Relaxed surfaces of Ni3Si (Pm-3m)

Miller indices refer to the conventional cell with roughly a = 3.5 Å. A slab's termination, or an adsorbate's site, needn't be the most stable one. Unless it was free, the lattice is the bulk crystal's, which may come from another functional.

A (111) slab with H added as an adsorbate (HNi36Si12), relaxed in r2SCAN with the first 24 atoms held:
49
Lattice="7.3493 4.2431 0 0 8.4862 0 0 0 19.9807" pbc="T T F"
Ni 1.237 0.714 5.761
Si 0 2.829 5.764
Ni 2.45 2.815 5.761
Si 4.9 2.829 5.764
Ni 1.213 4.957 5.761
Ni 3.687 4.957 5.761
Ni 6.112 4.957 5.761
Ni 0 7.058 5.761
Si 2.45 7.072 5.764
Ni 4.9 7.058 5.761
Ni 3.662 9.201 5.761
Ni 6.137 9.201 5.761
Ni 0 1.409 7.747
Si 2.45 1.414 7.718
Ni 1.23 3.539 7.747
Ni 3.67 3.539 7.747
Ni 6.129 3.539 7.747
Si 0 5.657 7.718
Ni 2.45 5.652 7.747
Si 4.9 5.657 7.718
Ni 1.22 7.782 7.747
Ni 3.68 7.782 7.747
Ni 6.119 7.782 7.747
Ni 4.9 9.895 7.747
Ni 1.227 2.113 9.741
Ni 3.667 2.117 9.726
Si 2.449 4.244 9.748
Ni 4.907 4.249 9.741
Ni 0.001 4.253 9.725
Ni 1.217 6.368 9.742
Ni 3.683 6.36 9.725
Ni 6.123 6.356 9.742
Ni 2.443 8.492 9.741
Si 4.9 8.486 9.748
Ni 6.133 10.611 9.741
Si 0 0 9.773
Si 0 2.844 11.699
Ni 2.455 2.844 11.709
Si 4.886 2.821 11.698
Ni 1.236 4.938 11.71
Ni 3.659 4.949 11.709
Si 2.463 7.065 11.699
Ni 4.894 7.087 11.71
Ni 3.69 9.19 11.709
Ni 6.115 9.18 11.709
Ni 1.207 0.697 11.766
Ni 6.142 4.94 11.765
Ni 0 7.092 11.765
H 0 0 12.737

A (111) slab with H added as an adsorbate (HNi36Si12), relaxed in r2SCAN with the first 24 atoms held:
49
Lattice="7.3493 4.2431 0 0 8.4862 0 0 0 19.9807" pbc="T T F"
Ni 1.237 0.714 5.761
Si 0 2.829 5.764
Ni 2.45 2.815 5.761
Si 4.9 2.829 5.764
Ni 1.213 4.957 5.761
Ni 3.687 4.957 5.761
Ni 6.112 4.957 5.761
Ni 0 7.058 5.761
Si 2.45 7.072 5.764
Ni 4.9 7.058 5.761
Ni 3.662 9.201 5.761
Ni 6.137 9.201 5.761
Ni 0 1.409 7.747
Si 2.45 1.414 7.718
Ni 1.23 3.539 7.747
Ni 3.67 3.539 7.747
Ni 6.129 3.539 7.747
Si 0 5.657 7.718
Ni 2.45 5.652 7.747
Si 4.9 5.657 7.718
Ni 1.22 7.782 7.747
Ni 3.68 7.782 7.747
Ni 6.119 7.782 7.747
Ni 4.9 9.895 7.747
Ni 1.229 2.117 9.728
Ni 3.669 2.12 9.728
Ni 0 4.249 9.748
Ni 4.898 4.249 9.728
Ni 1.219 6.362 9.748
Ni 3.68 6.363 9.728
Ni 6.12 6.361 9.728
Ni 2.451 8.492 9.728
Ni 6.13 10.605 9.748
Si 2.445 4.246 9.766
Si 0 8.481 9.766
Si 4.904 8.489 9.766
Si 0 2.807 11.714
Ni 2.442 2.845 11.707
Si 4.881 2.84 11.714
Ni 3.657 4.949 11.707
Ni 6.134 4.935 11.707
Si 2.469 7.083 11.714
Ni 4.907 7.088 11.707
Ni 1.215 9.179 11.707
Ni 3.692 9.192 11.707
Ni 1.249 4.937 11.795
Ni 0 7.099 11.795
Ni 6.101 9.18 11.795
H 0 5.657 12.602

A (111) slab with OH added as an adsorbate (HNi36OSi12), relaxed in r2SCAN with the first 24 atoms held:
50
Lattice="7.3493 4.2431 0 0 8.4862 0 0 0 19.9807" pbc="T T F"
Ni 1.237 0.714 5.761
Si 0 2.829 5.764
Ni 2.45 2.815 5.761
Si 4.9 2.829 5.764
Ni 1.213 4.957 5.761
Ni 3.687 4.957 5.761
Ni 6.112 4.957 5.761
Ni 0 7.058 5.761
Si 2.45 7.072 5.764
Ni 4.9 7.058 5.761
Ni 3.662 9.201 5.761
Ni 6.137 9.201 5.761
Ni 0 1.409 7.747
Si 2.45 1.414 7.718
Ni 1.23 3.539 7.747
Ni 3.67 3.539 7.747
Ni 6.129 3.539 7.747
Si 0 5.657 7.718
Ni 2.45 5.652 7.747
Si 4.9 5.657 7.718
Ni 1.22 7.782 7.747
Ni 3.68 7.782 7.747
Ni 6.119 7.782 7.747
Ni 4.9 9.895 7.747
Ni 1.221 2.104 9.747
Ni 3.659 2.113 9.716
Ni 4.917 4.248 9.747
Ni 0 4.262 9.717
Ni 6.128 6.348 9.747
Ni 1.212 6.377 9.747
Ni 3.691 6.355 9.716
Ni 2.433 8.492 9.747
Ni 6.138 10.62 9.747
Si 0 0 9.756
Si 2.45 4.243 9.754
Si 4.9 8.486 9.754
Ni 2.436 2.843 11.711
Si 4.836 2.792 11.664
Si 0.001 2.902 11.665
Ni 3.67 4.931 11.711
Ni 1.245 4.956 11.711
Si 2.515 7.035 11.664
Ni 4.914 7.086 11.711
Ni 3.681 9.175 11.71
Ni 6.106 9.199 11.711
Ni 6.132 4.947 11.784
Ni -0.001 7.08 11.783
Ni 1.219 9.188 11.784
O 0.001 8.486 13.165
H 0 8.481 14.123

A (111) slab with OH added as an adsorbate (HNi36OSi12), relaxed in r2SCAN with the first 24 atoms held:
50
Lattice="7.3493 4.2431 0 0 8.4862 0 0 0 19.9807" pbc="T T F"
Ni 1.237 0.714 5.761
Si 0 2.829 5.764
Ni 2.45 2.815 5.761
Si 4.9 2.829 5.764
Ni 1.213 4.957 5.761
Ni 3.687 4.957 5.761
Ni 6.112 4.957 5.761
Ni 0 7.058 5.761
Si 2.45 7.072 5.764
Ni 4.9 7.058 5.761
Ni 3.662 9.201 5.761
Ni 6.137 9.201 5.761
Ni 0 1.409 7.747
Si 2.45 1.414 7.718
Ni 1.23 3.539 7.747
Ni 3.67 3.539 7.747
Ni 6.129 3.539 7.747
Si 0 5.657 7.718
Ni 2.45 5.652 7.747
Si 4.9 5.657 7.718
Ni 1.22 7.782 7.747
Ni 3.68 7.782 7.747
Ni 6.119 7.782 7.747
Ni 4.9 9.895 7.747
Ni 4.89 4.247 9.718
Ni 0.003 4.262 9.726
Ni 3.689 6.356 9.706
Ni 6.117 6.371 9.718
Ni 3.659 10.596 9.726
Ni 1.213 2.098 9.764
Si 2.442 4.24 9.755
Ni 1.208 6.382 9.755
Si 0.008 8.482 9.773
Ni 2.426 8.492 9.755
Si 4.899 8.495 9.755
Ni 6.139 10.63 9.764
Si 2.544 7.017 11.644
Ni 2.449 2.843 11.72
Si 4.866 2.812 11.693
Ni 3.67 4.927 11.707
Ni 1.243 4.957 11.714
Ni 6.108 4.96 11.674
Ni 4.917 7.088 11.707
Si 7.347 7.109 11.693
Ni 3.678 9.174 11.714
Ni 6.111 9.187 11.72
Ni 1.174 0.731 11.837
Ni 7.304 11.347 11.837
O 0.484 8.207 13.334
H 7.141 4.363 13.873

A (111) slab with OH added as an adsorbate (HNi36OSi12), relaxed in r2SCAN with the first 24 atoms held:
50
Lattice="7.3493 4.2431 0 0 8.4862 0 0 0 19.9807" pbc="T T F"
Ni 1.237 0.714 5.761
Si 0 2.829 5.764
Ni 2.45 2.815 5.761
Si 4.9 2.829 5.764
Ni 1.213 4.957 5.761
Ni 3.687 4.957 5.761
Ni 6.112 4.957 5.761
Ni 0 7.058 5.761
Si 2.45 7.072 5.764
Ni 4.9 7.058 5.761
Ni 3.662 9.201 5.761
Ni 6.137 9.201 5.761
Ni 0 1.409 7.747
Si 2.45 1.414 7.718
Ni 1.23 3.539 7.747
Ni 3.67 3.539 7.747
Ni 6.129 3.539 7.747
Si 0 5.657 7.718
Ni 2.45 5.652 7.747
Si 4.9 5.657 7.718
Ni 1.22 7.782 7.747
Ni 3.68 7.782 7.747
Ni 6.119 7.782 7.747
Ni 4.9 9.895 7.747
Si 0.003 0.001 9.747
Ni 3.669 2.135 9.748
Ni 4.898 4.241 9.732
Ni 6.094 6.347 9.698
Ni 1.234 6.353 9.748
Ni 3.672 6.364 9.732
Ni 2.455 8.508 9.712
Si 4.902 8.488 9.747
Ni 6.146 10.601 9.712
Ni 1.208 2.141 9.788
Ni 0.008 4.219 9.788
Si 2.445 4.24 9.767
Ni 2.584 2.825 11.748
Ni 3.719 4.976 11.715
Ni 6.164 4.959 11.712
Ni 1.288 5.069 11.748
Si 2.481 7.1 11.716
Ni 4.926 7.102 11.712
Ni 1.229 9.155 11.691
Ni 3.694 9.156 11.712
Ni 6.093 9.216 11.691
Si 4.94 11.328 11.716
Ni 7.326 11.35 11.712
Si 7.253 7.016 11.766
O 1.087 3.456 12.985
H 0.999 3.406 13.945

A (111) slab with OH added as an adsorbate (HNi36OSi12), relaxed in r2SCAN with the first 24 atoms held:
50
Lattice="7.3493 4.2431 0 0 8.4862 0 0 0 19.9807" pbc="T T F"
Ni 1.237 0.714 5.761
Si 0 2.829 5.764
Ni 2.45 2.815 5.761
Si 4.9 2.829 5.764
Ni 1.213 4.957 5.761
Ni 3.687 4.957 5.761
Ni 6.112 4.957 5.761
Ni 0 7.058 5.761
Si 2.45 7.072 5.764
Ni 4.9 7.058 5.761
Ni 3.662 9.201 5.761
Ni 6.137 9.201 5.761
Ni 0 1.409 7.747
Si 2.45 1.414 7.718
Ni 1.23 3.539 7.747
Ni 3.67 3.539 7.747
Ni 6.129 3.539 7.747
Si 0 5.657 7.718
Ni 2.45 5.652 7.747
Si 4.9 5.657 7.718
Ni 1.22 7.782 7.747
Ni 3.68 7.782 7.747
Ni 6.119 7.782 7.747
Ni 4.9 9.895 7.747
Ni 1.224 2.111 9.729
Ni 3.676 2.124 9.742
Ni 0.01 4.248 9.727
Ni 4.9 4.242 9.735
Ni 1.226 6.354 9.729
Ni 3.684 6.372 9.726
Ni 6.115 6.372 9.726
Ni 2.44 8.491 9.727
Ni 6.123 10.611 9.742
Si 2.457 4.235 9.753
Si 4.9 8.496 9.754
Si 7.342 12.721 9.753
Ni 2.449 2.842 11.701
Ni 1.236 4.941 11.713
Ni 3.663 4.934 11.69
Ni 6.137 4.934 11.69
Ni 0.001 7.085 11.701
Si 2.452 7.068 11.71
Ni 4.9 7.077 11.718
Si 7.347 7.068 11.71
Ni 1.213 9.184 11.713
Ni 3.691 9.184 11.695
Ni 6.108 9.184 11.695
Si 4.9 11.3 12.155
O 4.9 11.234 13.831
H 4.9 3.594 14.29
